Relaxed structures: R-3c CaCO3(10-14) on R-3 Y6WO12(10-11)

2 cells of CaCO3(10-14) on 2 of Y6WO12(10-11), with [20-2-1] along [10-1-2]; the film is strained by +4.0% and −2.8% in the plane and −0.4% along its normal. The learned potential PET-MAD placed the film on the substrate, for up to three pairs of terminations. DFT then relaxed up to 6 Å on each side of the interface, with the rest of the substrate held and the rest of the film rigid, and the same atoms of each slab alone.

The interface (24 C, 24 Ca, 144 O, 6 W and 36 Y atoms), relaxed in r2SCAN+rVV10:
234
Lattice="5.4516 6.3453 0 -7.3853 6.3453 0 0 0 50.4" pbc="T T F"
O -3.039 7.253 7.486
O 3.379 7.253 7.486
O 0.567 2.704 7.601
O -0.4 9.049 7.601
Y -4.775 8.245 7.871
Y 1.644 8.245 7.871
O -3.413 4.144 8.349
O 3.005 4.144 8.349
Y 0.797 4.567 8.519
Y -0.17 10.912 8.519
O -6.019 6.656 8.796
O 0.4 6.656 8.796
Y -0.657 1.414 8.943
Y -1.624 7.759 8.943
O -0.98 3.817 9.712
O -1.947 10.162 9.712
O -4.101 8.564 10.034
O 2.318 8.564 10.034
W -2.797 4.142 10.139
W -3.764 10.488 10.139
O -2.63 6.002 10.315
O 3.789 6.002 10.315
O -4.756 4.468 10.585
O 1.663 4.468 10.585
Y -5.184 6.79 11.018
Y 1.234 6.79 11.018
O 0.281 1.538 11.111
O -0.686 7.883 11.111
Y 0.053 3.515 12.049
O -2.321 3.985 11.997
Y -0.914 9.86 12.049
O -3.288 10.331 11.997
Y -1.908 6.523 12.526
Y 4.51 6.523 12.526
O -6.323 5.676 12.648
O 0.095 5.676 12.648
O -4.012 7.173 12.793
O 2.406 7.173 12.793
O -0.822 2.142 13.645
O -1.789 8.487 13.645
O 1.489 3.639 13.79
O 0.522 9.984 13.79
Y -2.926 2.792 13.911
Y -3.892 9.137 13.911
Y -4.873 5.776 14.382
Y 1.546 5.776 14.382
O -2.496 5.354 14.494
O 3.923 5.354 14.494
O -5.144 7.761 15.238
O 1.274 7.761 15.238
Y 0.318 2.59 15.447
Y -0.649 8.935 15.447
O -0.076 4.934 15.881
O -1.043 11.28 15.881
O -2.151 3.307 16.142
O -3.118 9.653 16.142
W -1.934 5.22 16.341
W 4.485 5.22 16.341
O -0.749 0.787 16.541
O -1.716 7.132 16.541
O -3.792 5.506 16.801
O 2.627 5.506 16.801
Y -4.185 7.85 17.235
Y 2.234 7.85 17.235
O 1.277 2.679 17.445
O 0.31 9.024 17.445
O -1.371 5.086 18.188
O -2.338 11.431 18.188
Y -5.413 4.664 18.3
Y 1.006 4.664 18.3
Y 0.025 1.303 18.771
Y -0.942 7.648 18.771
O -5.356 6.801 18.892
O 1.062 6.801 18.892
O -2.078 1.953 19.038
O -3.045 8.298 19.038
O 0.145 3.267 19.889
O -0.822 9.612 19.889
O -3.958 4.754 20.029
O 2.457 4.757 20.035
Y -1.955 3.906 20.169
Y -2.93 10.25 20.165
Y -3.913 6.907 20.632
Y 2.511 6.909 20.637
O -1.55 6.454 20.709
O 4.877 6.451 20.7
O -4.163 8.882 21.55
O 2.281 8.892 21.564
Y 1.296 3.684 21.676
Y 0.348 10.027 21.664
O -5.513 5.984 22.132
O 0.902 5.995 22.122
O -1.203 4.436 22.369
O -2.198 10.775 22.36
W -1.026 6.309 22.566
O -0.778 8.242 22.633
W -1.977 12.637 22.557
O 0.19 1.888 22.654
O -2.847 6.584 23.046
O 3.571 6.613 23.033
Y -2.212 2.689 23.649
Y -3.225 9.009 23.633
O -4.237 3.757 23.791
O 2.164 3.766 23.81
Y 1.851 5.847 24.312
O -6.819 6.292 24.349
Y -4.574 5.797 24.392
O -0.381 6.346 24.363
Y 0.923 2.194 24.81
Y -0.048 8.591 24.792
O -4.375 7.798 25.129
O -1.854 9.624 25.127
O -0.813 3.331 25.155
O 2.042 7.845 25.157
O -3.012 5.356 26.371
O 2.301 5.351 26.508
O -5.125 4.862 26.663
O 0.845 1.402 26.948
C -3.888 4.611 26.966
O -0.206 8.415 27.092
Ca -1.056 4.162 27.228
Ca -1.838 10.352 27.229
C 2.265 4.317 27.304
Ca -4.252 7.52 27.402
O -4.108 9.889 27.392
Ca 2.021 7.562 27.457
C -0.222 1.023 27.56
O -1.207 1.824 27.701
C -0.941 7.513 27.66
O -3.53 3.707 27.795
O -0.463 6.357 27.864
O 1.215 4.088 27.986
O 5.174 6.182 28.049
O -2.101 7.849 28.084
O 2.437 6.655 29.589
O -5.191 7.777 29.566
O -1.496 10.171 29.636
O -1.163 4.274 29.651
O -3.949 5.95 29.758
O 0.548 7.745 30.034
C -4.986 6.648 30.113
Ca -1.608 6.537 30.201
C 1.326 6.737 30.214
Ca 0.779 10.059 30.23
Ca 1.522 3.537 30.251
Ca 4.64 6.347 30.307
C -1.429 3.262 30.397
C -2.472 9.727 30.36
O -3.542 10.44 30.454
O -0.535 2.353 30.562
O -5.825 6.137 30.949
O -2.559 3.181 31.007
O 0.928 5.769 30.972
O -2.365 8.625 31.01
O 2.008 2.755 32.467
O -1.685 5.928 32.467
O 3.854 6.769 32.486
O 0.161 9.942 32.486
Ca -2.185 2.549 33.238
C 1.002 2.556 33.239
Ca -5.878 5.722 33.238
C -2.691 5.729 33.239
Ca 0.542 5.72 33.239
C 3.773 5.717 33.232
O 1.029 8.029 33.215
Ca -3.151 8.893 33.239
C 0.081 8.89 33.232
O -2.664 11.202 33.215
O 0.05 3.413 33.26
O -3.642 6.586 33.26
O 0.923 1.507 33.988
O -2.77 4.679 33.988
O 2.77 5.51 34.011
O -0.923 8.683 34.011
O -1.95 1.884 35.471
O -5.643 5.056 35.471
O -0.104 5.898 35.49
O -3.796 9.07 35.49
Ca 0.276 1.676 36.243
O 0.764 3.985 36.219
Ca -3.416 4.849 36.243
C -0.185 4.846 36.236
Ca 3.001 4.85 36.243
O -2.929 7.158 36.219
C -3.877 8.019 36.236
Ca -0.692 8.023 36.243
C 2.495 8.03 36.243
C -1.197 11.203 36.243
O 1.544 8.887 36.264
O -2.148 12.06 36.264
O -1.188 4.639 37.015
O 2.417 6.98 36.992
O -4.881 7.812 37.015
O -1.276 10.153 36.992
O -0.365 1.842 38.487
O 3.267 4.243 38.488
O -4.058 5.015 38.487
O -0.426 7.416 38.488
C -0.42 0.8 39.232
C -4.112 3.973 39.232
C 2.245 4.029 39.233
C -1.447 7.202 39.233
O -3.13 3.147 39.262
Ca -0.924 3.989 39.266
O 1.274 4.869 39.253
O -6.823 6.319 39.262
Ca -4.616 7.162 39.266
Ca 1.776 7.179 39.258
O -2.418 8.042 39.253
Ca -1.917 10.352 39.258
O 2.184 2.975 39.968
O -1.508 6.147 39.968
O 3.996 6.921 39.961
O 0.303 10.093 39.961
O -0.663 3.36 41.508
O -4.356 6.532 41.508
O 1.145 7.337 41.513
O -2.548 10.509 41.513
C -1.713 3.146 42.247
Ca 1.573 3.189 42.174
C -5.405 6.318 42.247
C 1.083 6.262 42.243
Ca -2.12 6.362 42.174
Ca 4.32 6.353 42.165
C -2.61 9.434 42.243
Ca 0.627 9.525 42.165
O -2.632 4.062 42.29
O 2.126 5.49 42.292
O -6.325 7.235 42.29
O -1.566 8.662 42.292
O -1.848 2.069 42.896
O -5.54 5.242 42.896
O 0.033 5.96 42.88
O -3.66 9.133 42.88

The strained slab of R-3c CaCO3(10-14) alone (24 C, 24 Ca and 72 O atoms), relaxed in r2SCAN+rVV10:
120
Lattice="5.4516 6.3453 0 -7.3853 6.3453 0 0 0 30.24" pbc="T T F"
O 0.866 1.147 6.98
O 2.405 5.348 6.981
O -3.045 5.295 7.223
O -0.297 8.45 7.227
O -1.211 1.797 7.509
O -4.029 9.735 7.502
C -0.224 0.947 7.587
C 2.368 4.237 7.582
Ca -0.958 4.127 7.835
Ca -4.378 7.364 7.8
Ca 1.949 7.442 7.807
Ca -1.765 10.337 7.84
C -3.828 4.534 7.894
C -0.932 7.559 7.895
O -5.037 4.905 8.14
O -0.384 6.419 8.137
O 1.342 3.906 8.318
O 5.056 6.23 8.327
O -3.369 3.434 8.405
O -2.088 7.847 8.408
O -5.105 7.75 9.946
O 2.445 6.776 9.952
O -1.112 4.358 10.091
O -1.508 10.215 10.096
O -3.849 5.996 10.493
O 0.519 7.755 10.486
Ca 1.543 3.526 10.617
Ca 4.653 6.371 10.628
Ca -1.595 6.627 10.594
C -4.937 6.672 10.617
C 1.352 6.782 10.618
Ca 0.807 10.083 10.596
O -0.537 2.351 10.808
C -1.407 3.296 10.773
C -2.513 9.762 10.776
O -3.584 10.472 10.802
O -2.507 3.219 11.412
O 1.036 5.779 11.365
O -5.883 6.211 11.361
O -2.418 8.667 11.423
O 2.03 2.778 12.856
O -1.663 5.951 12.856
O 3.877 6.793 12.875
O 0.184 9.965 12.875
Ca -2.163 2.573 13.628
C 1.024 2.58 13.628
O 0.073 3.437 13.649
Ca -5.856 5.745 13.628
Ca 0.564 5.744 13.628
C 3.796 5.741 13.621
C -2.669 5.752 13.628
O -3.62 6.609 13.649
O 1.051 8.053 13.604
Ca -3.129 8.916 13.628
C 0.103 8.914 13.621
O -2.641 11.225 13.604
O 0.945 1.53 14.377
O -2.747 4.703 14.377
O 2.792 5.534 14.4
O -0.9 8.707 14.4
O -1.928 1.907 15.86
O -5.62 5.08 15.86
O -0.081 5.921 15.879
O -3.774 9.094 15.879
Ca 0.299 1.7 16.632
O 0.786 4.009 16.609
Ca -3.394 4.873 16.632
C -0.162 4.87 16.626
Ca 3.023 4.874 16.632
O -2.907 7.181 16.609
C -3.855 8.042 16.626
Ca -0.669 8.046 16.632
C 2.518 8.054 16.632
C -1.175 11.226 16.632
O 1.567 8.911 16.654
O -2.126 12.083 16.654
O -1.166 4.663 17.404
O 2.439 7.004 17.381
O -4.858 7.835 17.404
O -1.254 10.177 17.381
O -0.343 1.866 18.876
O 3.289 4.267 18.878
O -4.036 5.038 18.876
O -0.404 7.439 18.878
C -0.397 0.823 19.622
C -4.09 3.996 19.622
C 2.268 4.053 19.623
O 1.297 4.893 19.642
C -1.425 7.225 19.623
Ca 1.798 7.203 19.648
O -2.396 8.065 19.642
Ca -1.895 10.375 19.648
O -3.108 3.17 19.651
Ca -0.901 4.012 19.655
O -6.801 6.343 19.651
Ca -4.594 7.185 19.655
O 2.207 2.998 20.357
O -1.486 6.171 20.357
O 4.018 6.944 20.35
O 0.325 10.117 20.35
O -0.64 3.383 21.897
O -4.333 6.556 21.897
O 1.167 7.36 21.903
O -2.525 10.533 21.903
C -1.69 3.169 22.636
Ca 1.595 3.212 22.563
C -5.383 6.342 22.636
C 1.105 6.285 22.633
Ca -2.098 6.385 22.563
Ca 4.342 6.376 22.554
C -2.587 9.458 22.633
Ca 0.649 9.549 22.554
O -2.61 4.086 22.68
O 2.149 5.513 22.681
O -6.303 7.258 22.68
O -1.544 8.686 22.681
O -1.825 2.093 23.285
O -5.518 5.265 23.285
O 0.055 5.984 23.269
O -3.638 9.156 23.269

The interface (24 C, 24 Ca, 144 O, 6 W and 36 Y atoms), relaxed in r2SCAN+rVV10:
234
Lattice="5.4516 6.3453 0 -7.3853 6.3453 0 0 0 50.4" pbc="T T F"
O -0.957 5.698 7.241
O -1.924 12.043 7.241
O -2.548 2.606 7.518
O -3.515 8.952 7.518
Y -2.742 6.558 7.619
Y 3.676 6.558 7.619
O -3.786 4.826 8.641
O 2.632 4.826 8.641
O -5.138 7.383 8.651
O 1.28 7.383 8.651
W -4.839 9.185 8.714
W 1.58 9.185 8.714
O 0.691 3.163 8.851
O -0.276 9.508 8.851
Y -6.251 5.489 9.062
Y 0.167 5.489 9.062
O -1.844 6.786 9.503
O 4.575 6.786 9.503
O -3.115 2.874 10.387
O -4.082 9.22 10.387
Y -0.77 2.377 10.489
Y -1.736 8.722 10.489
O -0.876 4.525 10.94
Y -2.921 5.376 10.889
Y 3.497 5.376 10.889
O -1.843 10.87 10.94
O -5.021 6.01 11.156
O 1.397 6.01 11.156
O -2.716 7.333 12.033
O 3.702 7.333 12.033
O 0.583 2.51 12.185
O -0.384 8.855 12.185
Y -4.832 7.923 12.299
Y 1.586 7.923 12.299
Y 0.579 4.65 12.762
Y -0.388 10.995 12.762
O -3.463 4.229 12.874
O 2.956 4.229 12.874
O -6.111 6.636 13.618
O 0.308 6.636 13.618
Y -0.649 1.464 13.827
Y -1.616 7.81 13.827
O -1.043 3.809 14.262
O -2.009 10.154 14.262
O -4.085 8.527 14.522
O 2.334 8.527 14.522
W -2.9 4.095 14.721
W 3.518 4.095 14.721
O -2.683 6.007 14.921
O 3.736 6.007 14.921
O -4.758 4.38 15.181
O 1.66 4.38 15.181
Y -5.152 6.725 15.616
Y 1.267 6.725 15.616
O 0.31 1.553 15.825
O -0.657 7.899 15.825
O -2.338 3.96 16.568
O -3.305 10.306 16.568
Y 0.039 3.539 16.68
Y -0.928 9.884 16.68
Y -1.908 6.523 17.151
Y 4.51 6.523 17.151
O -6.323 5.676 17.272
O 0.095 5.676 17.272
O -4.012 7.173 17.418
O 2.406 7.173 17.418
O -0.822 2.142 18.269
O -1.789 8.487 18.269
O 1.489 3.639 18.415
O 0.522 9.984 18.415
Y -2.926 2.792 18.536
Y -3.892 9.137 18.536
Y -4.873 5.776 19.007
Y 1.546 5.776 19.007
O -2.496 5.354 19.119
O 3.923 5.354 19.119
O -5.144 7.761 19.862
O 1.274 7.761 19.862
Y 0.305 2.579 20.087
Y -0.659 8.948 20.089
O -0.083 4.922 20.439
O -1.065 11.3 20.41
O -2.145 3.307 20.764
O -3.116 9.647 20.761
W -1.911 5.238 20.93
W -2.875 11.561 20.95
O -0.793 0.783 21.242
O -1.738 7.132 21.174
O -3.747 5.465 21.501
O 2.653 5.476 21.456
Y 2.238 7.862 21.848
Y -4.191 7.843 21.854
O 1.258 2.624 22.088
O 0.298 9.019 22.098
O -1.236 5.09 22.76
O -2.212 11.364 22.771
Y 1.085 4.582 22.975
Y -5.317 4.575 23.102
Y -0.002 1.279 23.527
O -5.344 6.756 23.513
O 1.061 6.755 23.457
Y -0.956 7.663 23.521
O -3.1 8.436 23.674
O -2.189 2.095 23.766
O 0.18 3.212 24.612
Y -1.829 4.194 24.641
O 2.432 4.683 24.738
O -0.745 9.551 24.719
Y -2.809 10.47 24.737
O -3.95 4.687 24.874
Y 2.504 6.829 25.089
Y -3.879 6.947 25.14
O -1.737 6.445 25.264
O 4.642 6.361 25.266
Ca 1.268 3.408 26.539
O -3.606 9.067 26.525
O -5.669 7.355 26.625
Ca 0.489 9.901 26.698
O 0.836 7.426 26.804
O -1.341 4.212 26.875
O -1.963 10.433 27.095
O 2.534 6.067 27.289
C -2.614 9.34 27.324
O -3.997 6.068 27.357
C -1.575 3.119 27.549
C 1.321 6.434 27.497
C -5.177 6.562 27.525
Ca -1.591 6.391 27.579
Ca 4.816 6.382 27.622
O -0.592 2.326 27.715
O -2.751 2.886 27.979
O 0.569 5.733 28.238
O -2.28 8.538 28.244
O -5.914 6.183 28.476
O 0.249 9.629 29.683
O 1.84 2.817 29.756
O -1.688 5.697 29.795
O 3.752 6.671 29.76
O -2.671 11.063 30.144
Ca -2.476 2.391 30.416
C 3.761 5.558 30.385
C 0.878 2.374 30.49
Ca 0.547 5.302 30.525
Ca -5.822 5.395 30.548
C -2.758 5.58 30.492
O -3.671 6.476 30.457
O 0.85 7.665 30.543
C 0.001 8.637 30.459
Ca -3.301 8.778 30.452
O -0.206 3.077 30.593
O 0.989 1.283 31.17
O -2.938 4.532 31.227
O 2.825 5.246 31.215
O -1.062 8.614 31.199
O -1.965 1.751 32.713
O -5.657 4.924 32.713
O -0.203 5.667 32.694
O -3.896 8.839 32.694
O 1.465 8.666 33.443
O -2.227 11.838 33.443
Ca 0.225 1.49 33.466
O 0.742 3.831 33.487
C -0.248 4.642 33.466
Ca -3.468 4.663 33.466
Ca 2.949 4.664 33.466
O -2.951 7.003 33.487
C -3.941 7.815 33.466
Ca -0.744 7.836 33.466
C 2.459 7.858 33.459
C -1.233 11.031 33.459
O -1.274 4.406 34.215
O 2.406 6.835 34.238
O -4.967 7.579 34.215
O -1.287 10.008 34.238
O -0.469 1.623 35.698
O 3.222 4.053 35.717
O -4.161 4.795 35.698
O -0.471 7.225 35.717
O 1.2 4.622 36.447
O -2.493 7.795 36.447
C -0.513 0.598 36.471
O -3.216 2.959 36.492
C -4.206 3.771 36.471
Ca -1.009 3.792 36.47
C 2.194 3.814 36.464
O -6.908 6.132 36.492
Ca -4.701 6.965 36.47
C -1.499 6.987 36.464
Ca 1.719 6.964 36.47
Ca -1.974 10.137 36.47
O 2.141 2.791 37.242
O -1.552 5.964 37.242
O 3.912 6.707 37.219
O 0.22 9.88 37.219
O -0.748 3.183 38.714
O -4.441 6.356 38.714
O 1.078 7.135 38.716
O -2.615 10.308 38.716
C -1.77 2.972 39.46
Ca 1.458 2.955 39.493
O -2.735 3.819 39.489
O 1.997 5.26 39.48
C -5.463 6.145 39.46
Ca -2.235 6.127 39.493
C 1.021 6.093 39.461
Ca 4.205 6.104 39.486
O -6.428 6.991 39.489
O -1.696 8.432 39.48
C -2.672 9.266 39.461
Ca 0.513 9.276 39.486
O -1.836 1.914 40.188
O -5.529 5.087 40.188
O -0.013 5.874 40.195
O -3.706 9.047 40.195
O 0.797 3.118 41.735
O 4.456 5.504 41.741
O -2.896 6.29 41.735
O 0.763 8.676 41.741
Ca -2.447 2.149 42.392
Ca -6.139 5.321 42.392
Ca 0.291 5.302 42.401
Ca -3.402 8.474 42.401
C 0.743 2.047 42.474
O -1.905 4.449 42.518
C -2.949 5.22 42.474
C 3.403 5.281 42.471
O 2.482 6.196 42.519
O -5.598 7.621 42.518
C -0.29 8.453 42.471
O -1.211 9.368 42.519
O -0.3 1.752 43.123
O 3.263 4.197 43.107
O -3.993 4.924 43.123
O -0.43 7.369 43.107

The interface (24 C, 24 Ca, 144 O, 6 W and 36 Y atoms), relaxed in r2SCAN+rVV10:
234
Lattice="5.4516 6.3453 0 -7.3853 6.3453 0 0 0 50.4" pbc="T T F"
O -3.104 2.957 7.287
O -4.07 9.302 7.287
Y -1.005 2.535 7.413
Y -1.972 8.88 7.413
O -0.96 4.581 7.864
Y -3.055 5.119 7.913
Y 3.364 5.119 7.913
O -1.926 10.927 7.864
O -4.982 6.046 7.998
O 1.437 6.046 7.998
O -2.642 7.29 8.74
O 3.776 7.29 8.74
O 0.517 2.553 8.988
Y -4.852 7.969 8.993
Y 1.567 7.969 8.993
O -0.449 8.898 8.988
Y 0.474 4.734 9.519
Y -0.493 11.079 9.519
O -3.574 4.269 9.808
O 2.845 4.269 9.808
O -6.118 6.669 10.477
O 0.3 6.669 10.477
Y -0.646 1.453 10.681
Y -1.613 7.798 10.681
O -1.067 3.812 11.106
O -2.034 10.157 11.106
O -4.063 8.526 11.347
O 2.356 8.526 11.347
W -2.922 4.072 11.618
W 3.497 4.072 11.618
O -2.678 6.007 11.786
O 3.741 6.007 11.786
O -4.735 4.374 12.14
O 1.683 4.374 12.14
Y -5.152 6.725 12.48
Y 1.267 6.725 12.48
O 0.31 1.553 12.69
O -0.657 7.899 12.69
O -2.338 3.96 13.433
O -3.305 10.306 13.433
Y 0.039 3.539 13.545
Y -0.928 9.884 13.545
Y -1.908 6.523 14.016
Y 4.51 6.523 14.016
O -6.323 5.676 14.137
O 0.095 5.676 14.137
O -4.012 7.173 14.283
O 2.406 7.173 14.283
O -0.822 2.142 15.134
O -1.789 8.487 15.134
O 1.489 3.639 15.28
O 0.522 9.984 15.28
Y -2.926 2.792 15.401
Y -3.892 9.137 15.401
Y -4.873 5.776 15.872
Y 1.546 5.776 15.872
O -2.496 5.354 15.984
O 3.923 5.354 15.984
O -5.144 7.761 16.727
O 1.274 7.761 16.727
Y 0.318 2.59 16.936
Y -0.649 8.935 16.936
O -0.076 4.934 17.371
O -1.043 11.28 17.371
O -2.151 3.307 17.631
O -3.118 9.653 17.631
W -1.934 5.22 17.831
W 4.485 5.22 17.831
O -0.749 0.787 18.03
O -1.716 7.132 18.03
O -3.792 5.506 18.291
O 2.627 5.506 18.291
Y -4.185 7.85 18.725
Y 2.234 7.85 18.725
O 1.277 2.679 18.934
O 0.31 9.024 18.934
O -1.371 5.086 19.677
O -2.338 11.431 19.677
Y -5.413 4.664 19.79
Y 1.006 4.664 19.79
Y 0.011 1.357 20.263
Y -0.959 7.705 20.252
O -5.395 6.808 20.369
O 1.025 6.814 20.388
O -2.109 1.979 20.53
O -3.076 8.331 20.518
O 0.207 3.249 21.363
O -0.779 9.603 21.36
O -3.967 4.781 21.567
O 2.44 4.796 21.602
Y -1.922 3.925 21.655
Y -2.902 10.283 21.67
Y -3.98 6.959 22.044
Y 2.438 6.986 22.08
O -1.718 6.485 22.268
O 4.67 6.465 22.297
O -4.016 8.869 23.121
O 2.391 8.926 23.165
Y 0.343 10.118 23.33
Y 1.359 3.756 23.372
O -0.916 4.441 23.604
O -5.43 6.166 23.639
O 1.022 6.188 23.715
O -1.914 10.76 23.663
W -7.205 6.431 23.923
W -0.766 6.43 23.896
O 0.208 1.886 24.044
O -0.812 8.237 24.072
Y -3.077 9.392 25.04
Y -2.213 3.352 25.084
O 2.477 3.995 25.246
O -4.124 4.132 25.235
O -1.552 6.098 25.454
O 4.89 6.143 25.512
O -3.784 7.748 26.534
O -0.388 3.533 26.551
O 2.493 8.146 26.754
O -1.507 9.357 26.911
Ca 1.873 3.85 27.363
C -4.613 7.244 27.389
C 1.825 7.273 27.446
Ca 0.833 10.215 27.381
Ca -0.647 0.653 27.636
C -1.121 3.592 27.625
O -2.157 4.358 27.639
Ca -1.791 6.861 27.596
O -5.756 7.784 27.589
C -1.989 10.32 27.656
O 2.409 6.193 27.815
O 0.619 7.527 27.826
O -1.237 11.317 27.905
O -4.221 6.233 28.086
O -3.195 10.255 28.091
O -0.824 2.847 28.603
O 1.507 4.165 29.698
O -2.43 7.718 29.735
O 1.066 10.04 29.749
O -0.398 0.345 29.916
O -1.284 5.843 29.972
Ca -5.545 6.223 30.26
Ca 1.024 6.405 30.328
C -2.307 6.578 30.296
Ca -2.076 3.568 30.409
O 3.054 7.574 30.375
C 1.215 3.187 30.499
C 3.92 6.636 30.487
C 0.111 9.598 30.512
Ca -3.24 9.754 30.458
O -5.319 8.568 30.6
O -0.936 10.329 30.657
O -3.202 6.094 31.083
O 0.232 8.485 31.132
O 0.153 3.217 31.205
O 3.582 5.572 31.15
O -2.639 3.471 32.633
O 0.967 5.803 32.614
O -6.331 6.644 32.633
O -2.726 8.975 32.614
O -1.771 1.559 33.362
C -2.719 2.42 33.379
Ca 0.466 2.424 33.385
O 2.702 3.288 33.407
O -5.464 4.731 33.362
C -6.412 5.592 33.379
Ca -3.226 5.597 33.385
C -0.039 5.604 33.386
Ca 3.193 5.595 33.386
O -0.991 6.461 33.407
C -3.732 8.777 33.386
Ca -0.499 8.768 33.386
O -0.118 4.554 34.135
O -3.811 7.727 34.135
O 1.729 8.558 34.157
O -1.964 11.731 34.157
O 0.701 1.759 35.618
O -2.991 4.931 35.618
O 2.548 5.773 35.637
O -1.145 8.945 35.637
C -0.305 1.56 36.39
O -1.256 2.417 36.411
C -3.997 4.733 36.39
Ca -0.765 4.724 36.39
C 2.467 4.721 36.383
O -4.949 5.589 36.411
O -0.277 7.033 36.366
Ca -4.457 7.897 36.39
C -1.226 7.894 36.383
Ca 1.96 7.898 36.39
O -3.97 10.205 36.366
Ca -1.733 11.071 36.39
O -0.383 0.51 37.139
O -4.076 3.683 37.139
O 1.464 4.514 37.162
O -2.229 7.687 37.162
O -1.406 4.89 38.633
O 2.226 7.291 38.635
O -5.099 8.062 38.633
O -1.467 10.463 38.635
O -0.479 3.022 39.409
C -1.461 3.848 39.379
Ca 1.728 3.864 39.412
O 3.926 4.744 39.4
O -4.171 6.194 39.409
C -5.153 7.02 39.379
Ca -1.965 7.037 39.412
C 1.204 7.077 39.38
Ca 4.427 7.054 39.406
O 0.233 7.917 39.4
C -2.489 10.249 39.38
Ca 0.735 10.227 39.406
O -2.497 3.623 40.108
O 1.143 6.022 40.115
O -6.19 6.796 40.108
O -2.549 9.195 40.115
O 1.989 3.235 41.655
O -1.704 6.407 41.655
O 3.796 7.212 41.66
O 0.104 10.384 41.66
Ca -2.173 3.055 42.312
Ca -5.866 6.228 42.312
Ca 0.532 6.237 42.321
Ca -3.161 9.409 42.321
C 0.939 3.021 42.394
O 0.019 3.937 42.437
C 3.735 6.137 42.39
C -2.754 6.193 42.394
O -3.673 7.11 42.437
O 1.085 8.537 42.439
C 0.042 9.31 42.39
O -2.607 11.71 42.439
O 0.804 1.944 43.043
O -2.889 5.117 43.043
O 2.684 5.835 43.026
O -1.008 9.008 43.026
